Relaxed structures from a DFT study of Sc in place of Ga paired with O in place of N at the 180° domain wall on (10-10) in wurtzite GaN

They can include metastable forms and reference structures, such as a clean host or a free molecule. Learned potentials proposed many of the starting structures, and made any amorphous part.

The defect with the wall at one place (Ga107N107OSc, charge +1), relaxed in r2SCAN+rVV10:
216
Lattice="10.3488 0 0 0 9.5308 0 0.0003 1.5883 24.8542" pbc="T T T"
N 2.865 2.294 0.972
Ga 4.843 2.294 0.977
N 8.039 2.295 0.972
Ga 10.017 2.294 0.974
N 2.865 5.472 0.972
Ga 4.843 5.472 0.977
N 8.038 5.472 0.973
Ga 10.017 5.472 0.974
N 2.865 8.648 0.973
Ga 4.843 8.648 0.977
N 8.038 8.648 0.973
Ga 10.017 8.648 0.976
Ga 2.236 0.706 1.843
Ga 7.41 0.707 1.843
Ga 2.237 3.883 1.841
Ga 7.41 3.883 1.843
Ga 2.236 7.06 1.843
Ga 7.41 7.06 1.844
N 0.296 0.707 1.864
N 5.47 0.706 1.867
N 0.296 3.883 1.861
N 5.47 3.883 1.866
N 0.296 7.06 1.865
N 5.47 7.06 1.867
N 2.871 0.707 3.694
Ga 4.816 0.707 3.695
N 8.045 0.707 3.695
Ga 9.989 0.707 3.689
N 2.872 3.883 3.691
Ga 4.817 3.883 3.693
N 8.045 3.883 3.695
Ga 9.989 3.883 3.685
N 2.871 7.059 3.694
Ga 4.816 7.059 3.695
N 8.045 7.059 3.696
Ga 9.989 7.059 3.689
N 0.284 2.297 4.604
Ga 2.235 2.297 4.595
N 5.457 2.295 4.612
Ga 7.405 2.295 4.598
N 0.284 5.469 4.604
Ga 2.235 5.469 4.595
N 5.457 5.471 4.612
Ga 7.405 5.471 4.598
N 0.284 8.649 4.604
Ga 2.234 8.649 4.593
N 5.456 8.649 4.612
Ga 7.404 8.648 4.595
N 2.867 2.299 6.441
Ga 4.816 2.299 6.436
N 8.041 2.295 6.447
Ga 9.987 2.308 6.418
N 2.867 5.467 6.441
Ga 4.816 5.467 6.436
N 8.041 5.471 6.447
Ga 9.987 5.458 6.419
N 2.866 8.649 6.442
Ga 4.816 8.649 6.436
N 8.039 8.649 6.444
Ga 9.982 8.649 6.417
N 0.282 0.707 7.337
Ga 2.233 0.711 7.334
Ga 7.394 0.706 7.343
N 0.282 7.059 7.337
Ga 2.233 7.055 7.334
Ga 7.394 7.061 7.343
N 5.45 0.708 7.361
N 0.277 3.883 7.368
Ga 2.229 3.883 7.354
N 5.451 3.883 7.366
Ga 7.399 3.883 7.356
N 5.45 7.059 7.361
Ga 9.962 0.789 9.112
Ga 9.962 6.977 9.112
N 2.855 0.719 9.182
Ga 4.819 0.72 9.188
N 8.042 0.698 9.198
N 2.858 3.883 9.197
Ga 4.813 3.883 9.197
N 8.041 3.883 9.199
Ga 9.986 3.883 9.198
N 2.855 7.047 9.182
Ga 4.819 7.046 9.188
N 8.042 7.069 9.198
O 0.327 8.649 9.95
N 0.272 2.279 10.126
Ga 2.225 2.301 10.115
N 5.449 2.295 10.117
Ga 7.391 2.3 10.114
N 0.273 5.487 10.126
Ga 2.226 5.465 10.115
N 5.449 5.471 10.117
Ga 7.391 5.466 10.114
Ga 2.342 8.648 10.069
N 5.415 8.649 10.112
Ga 7.358 8.648 10.105
N 2.875 2.301 11.941
N 8.037 2.294 11.945
N 2.875 5.465 11.941
N 8.037 5.473 11.945
N 2.812 8.649 11.936
N 7.986 8.649 11.936
Sc 10.039 8.649 11.934
Ga 4.814 2.301 11.967
Ga 9.974 2.315 11.986
Ga 4.814 5.466 11.967
Ga 9.975 5.451 11.986
Ga 4.799 8.649 11.974
N 0.268 3.883 12.848
Ga 2.248 3.883 12.845
N 5.44 3.883 12.847
Ga 7.415 3.883 12.844
Ga 7.394 7.056 12.842
Ga 7.395 10.241 12.842
N 0.287 6.988 12.897
Ga 2.262 7.031 12.867
N 5.411 7.06 12.851
N 5.411 10.237 12.851
N 0.287 10.309 12.896
Ga 2.263 10.267 12.867
Ga 0.341 3.883 14.803
N 2.319 3.883 14.778
Ga 5.517 3.883 14.799
N 7.497 3.883 14.776
Ga 0.36 7.043 14.834
N 2.337 7.062 14.794
Ga 5.509 7.059 14.804
N 7.489 7.059 14.773
N 2.337 10.235 14.794
Ga 5.509 10.238 14.805
N 7.489 10.238 14.773
Ga 0.36 10.254 14.834
Ga 2.953 2.301 15.676
N 4.89 2.298 15.68
Ga 8.12 2.294 15.666
N 10.061 2.303 15.693
Ga 2.952 5.465 15.676
N 4.89 5.468 15.68
Ga 8.12 5.472 15.666
N 10.061 5.463 15.693
Ga 2.958 8.649 15.682
N 4.894 8.648 15.683
Ga 8.121 8.649 15.661
N 10.066 8.649 15.676
Ga 0.365 2.299 17.532
N 2.311 2.296 17.508
Ga 5.542 2.295 17.523
N 7.486 2.295 17.503
Ga 0.365 5.467 17.532
N 2.311 5.47 17.509
Ga 5.542 5.471 17.523
N 7.486 5.471 17.503
Ga 0.365 8.648 17.526
N 2.31 8.648 17.51
Ga 5.545 8.648 17.524
N 7.49 8.648 17.5
Ga 2.95 3.883 18.428
N 4.898 3.883 18.425
Ga 8.122 3.883 18.423
N 10.07 3.883 18.434
Ga 2.949 7.059 18.426
N 4.898 7.06 18.423
Ga 8.123 7.06 18.421
N 10.072 7.06 18.425
Ga 2.949 10.238 18.426
N 4.898 10.237 18.423
Ga 8.123 10.237 18.421
N 10.072 10.237 18.425
Ga 0.362 3.883 20.27
N 2.311 3.883 20.259
Ga 5.536 3.883 20.264
N 7.485 3.883 20.255
Ga 0.362 7.06 20.265
N 2.311 7.06 20.257
Ga 5.536 7.06 20.263
N 7.485 7.06 20.254
Ga 0.362 10.237 20.265
N 2.311 10.237 20.257
Ga 5.536 10.237 20.263
N 7.485 10.237 20.253
Ga 2.954 2.294 21.166
N 4.899 2.294 21.173
Ga 8.128 2.294 21.164
N 10.073 2.293 21.175
Ga 2.954 5.472 21.166
N 4.899 5.472 21.173
Ga 8.128 5.472 21.164
N 10.073 5.473 21.175
Ga 2.954 8.649 21.165
N 4.899 8.649 21.172
Ga 8.128 8.648 21.163
N 10.073 8.649 21.173
Ga 0.363 2.294 23.016
N 2.303 2.294 23.002
Ga 5.538 2.294 23.015
N 7.477 2.294 23
Ga 0.363 5.472 23.016
N 2.303 5.472 23.002
Ga 5.537 5.472 23.015
N 7.477 5.472 23
Ga 0.363 8.649 23.015
N 2.303 8.649 23.001
Ga 5.537 8.649 23.015
N 7.477 8.649 22.999
Ga 2.932 3.883 23.882
N 4.911 3.883 23.894
Ga 8.105 3.883 23.881
N 10.084 3.883 23.892
Ga 2.932 7.06 23.882
N 4.911 7.06 23.894
Ga 8.105 7.06 23.881
N 10.084 7.061 23.893
Ga 2.932 10.237 23.882
N 4.911 10.237 23.894
Ga 8.105 10.237 23.882
N 10.084 10.236 23.894

The defect with the wall at one place (Ga107N107OSc, charge +1), relaxed in r2SCAN+rVV10:
216
Lattice="10.3488 0 0 0 9.5308 0 0.0003 1.5883 24.8542" pbc="T T T"
N 2.865 2.294 0.972
Ga 4.844 2.295 0.976
N 8.039 2.295 0.973
Ga 10.018 2.294 0.974
N 2.865 5.472 0.972
Ga 4.844 5.472 0.976
N 8.039 5.472 0.973
Ga 10.018 5.472 0.975
N 2.865 8.649 0.973
Ga 4.844 8.649 0.977
N 8.039 8.648 0.974
Ga 10.017 8.648 0.976
Ga 2.237 0.707 1.843
Ga 7.411 0.707 1.844
Ga 2.238 3.883 1.841
Ga 7.41 3.883 1.844
Ga 2.237 7.06 1.843
Ga 7.41 7.06 1.844
N 0.297 0.707 1.864
N 5.471 0.706 1.867
N 0.297 3.883 1.862
N 5.471 3.883 1.866
N 0.297 7.06 1.865
N 5.471 7.06 1.867
N 2.872 0.707 3.694
Ga 4.817 0.707 3.694
N 8.046 0.707 3.696
Ga 9.991 0.707 3.689
N 2.874 3.883 3.691
Ga 4.819 3.883 3.693
N 8.047 3.883 3.696
Ga 9.991 3.883 3.685
N 2.872 7.059 3.694
Ga 4.817 7.059 3.695
N 8.046 7.059 3.696
Ga 9.991 7.059 3.689
N 0.287 2.297 4.604
Ga 2.237 2.297 4.595
N 5.459 2.295 4.611
Ga 7.407 2.295 4.599
N 0.287 5.469 4.604
Ga 2.237 5.469 4.595
N 5.459 5.471 4.612
Ga 7.407 5.471 4.599
N 0.286 8.649 4.605
Ga 2.236 8.649 4.594
N 5.458 8.649 4.612
Ga 7.406 8.649 4.596
N 2.87 2.299 6.441
Ga 4.819 2.299 6.436
N 8.043 2.295 6.448
Ga 9.989 2.308 6.418
N 2.87 5.468 6.441
Ga 4.819 5.467 6.436
N 8.043 5.471 6.448
Ga 9.989 5.459 6.418
N 2.869 8.649 6.442
Ga 4.818 8.649 6.436
N 8.041 8.649 6.445
Ga 9.984 8.649 6.418
N 0.285 0.707 7.337
Ga 2.236 0.711 7.335
Ga 7.397 0.706 7.346
N 0.284 7.059 7.337
Ga 2.236 7.056 7.335
Ga 7.398 7.061 7.346
N 5.453 0.708 7.361
N 0.28 3.883 7.368
Ga 2.232 3.883 7.354
N 5.454 3.883 7.365
Ga 7.402 3.883 7.358
N 5.453 7.059 7.361
Ga 9.963 0.79 9.111
Ga 9.963 6.977 9.111
N 2.857 0.719 9.183
Ga 4.82 0.72 9.186
N 8.043 0.697 9.2
N 2.861 3.883 9.197
Ga 4.815 3.883 9.194
N 8.043 3.883 9.201
Ga 9.988 3.883 9.196
N 2.858 7.047 9.183
Ga 4.82 7.046 9.186
N 8.044 7.069 9.2
O 0.328 8.648 9.951
N 0.276 2.279 10.126
Ga 2.232 2.302 10.12
N 5.452 2.295 10.116
Ga 7.397 2.3 10.122
N 0.276 5.487 10.126
Ga 2.232 5.464 10.12
N 5.452 5.471 10.116
Ga 7.397 5.466 10.122
Ga 2.347 8.648 10.075
N 5.417 8.649 10.111
Ga 7.364 8.648 10.115
N 2.868 2.302 11.946
N 2.868 5.464 11.946
N 2.803 8.649 11.941
N 7.983 8.649 11.946
Sc 10.043 8.648 11.927
Ga 4.816 2.301 11.958
N 8.03 2.294 11.953
Ga 9.977 2.315 11.978
Ga 4.816 5.466 11.958
N 8.03 5.472 11.953
Ga 9.977 5.451 11.977
Ga 4.802 8.648 11.965
N 0.277 3.883 12.876
Ga 2.223 3.883 12.873
N 5.449 3.883 12.873
Ga 7.391 3.883 12.875
N 0.3 6.987 12.921
Ga 2.236 7.027 12.891
N 5.426 7.06 12.872
Ga 7.374 7.056 12.875
N 5.426 10.237 12.872
Ga 7.374 10.241 12.875
N 0.3 10.31 12.921
Ga 2.236 10.27 12.891
N 2.872 3.883 14.7
Ga 4.814 3.883 14.726
N 8.051 3.883 14.699
Ga 9.991 3.883 14.735
N 2.879 7.059 14.711
Ga 4.817 7.059 14.735
N 8.046 7.059 14.698
N 2.879 10.238 14.711
Ga 4.817 10.238 14.735
N 8.046 10.238 14.698
Ga 9.987 7.044 14.756
Ga 9.987 10.253 14.756
N 0.269 2.304 15.62
Ga 2.248 2.298 15.604
N 5.445 2.297 15.598
Ga 7.422 2.297 15.596
N 0.269 5.462 15.62
Ga 2.248 5.468 15.604
N 5.445 5.469 15.598
Ga 7.423 5.469 15.596
N 0.266 8.649 15.601
Ga 2.247 8.648 15.599
N 5.447 8.649 15.598
Ga 7.425 8.648 15.596
N 2.323 2.296 17.537
Ga 5.516 2.295 17.549
N 7.496 2.295 17.53
N 2.323 5.471 17.537
Ga 5.516 5.471 17.549
N 7.496 5.471 17.53
N 2.32 8.648 17.532
Ga 5.518 8.648 17.548
N 7.497 8.648 17.53
Ga 0.344 2.299 17.563
Ga 0.344 5.467 17.563
Ga 0.342 8.648 17.554
Ga 2.951 3.883 18.419
N 4.89 3.883 18.428
Ga 8.122 3.883 18.416
N 10.061 3.883 18.44
Ga 2.95 7.061 18.416
N 4.889 7.06 18.426
Ga 8.123 7.06 18.414
N 10.063 7.06 18.43
Ga 2.95 10.236 18.416
N 4.889 10.236 18.426
Ga 8.123 10.237 18.414
N 10.063 10.237 18.43
Ga 0.365 3.883 20.277
N 2.311 3.883 20.257
Ga 5.54 3.883 20.27
N 7.485 3.883 20.255
Ga 0.365 7.061 20.272
N 2.311 7.06 20.255
Ga 5.54 7.06 20.268
N 7.485 7.06 20.254
Ga 0.365 10.236 20.272
N 2.311 10.237 20.255
Ga 5.54 10.237 20.268
N 7.485 10.237 20.253
Ga 2.953 2.294 21.163
N 4.899 2.294 21.172
Ga 8.127 2.294 21.162
N 10.073 2.293 21.175
Ga 2.953 5.472 21.163
N 4.899 5.472 21.172
Ga 8.127 5.472 21.162
N 10.073 5.473 21.175
Ga 2.953 8.649 21.163
N 4.899 8.648 21.172
Ga 8.126 8.649 21.162
N 10.072 8.649 21.174
Ga 0.363 2.294 23.017
N 2.303 2.294 23.001
Ga 5.538 2.294 23.015
N 7.477 2.294 23
Ga 0.363 5.472 23.017
N 2.303 5.472 23.001
Ga 5.538 5.472 23.015
N 7.477 5.472 23
Ga 0.363 8.649 23.016
N 2.303 8.649 23
Ga 5.538 8.648 23.015
N 7.477 8.649 23
Ga 2.932 3.883 23.881
N 4.91 3.883 23.893
Ga 8.105 3.883 23.881
N 10.084 3.883 23.893
Ga 2.932 7.06 23.881
N 4.91 7.06 23.893
Ga 8.105 7.06 23.881
N 10.084 7.061 23.893
Ga 2.932 10.237 23.882
N 4.91 10.237 23.894
Ga 8.105 10.237 23.882
N 10.084 10.236 23.894
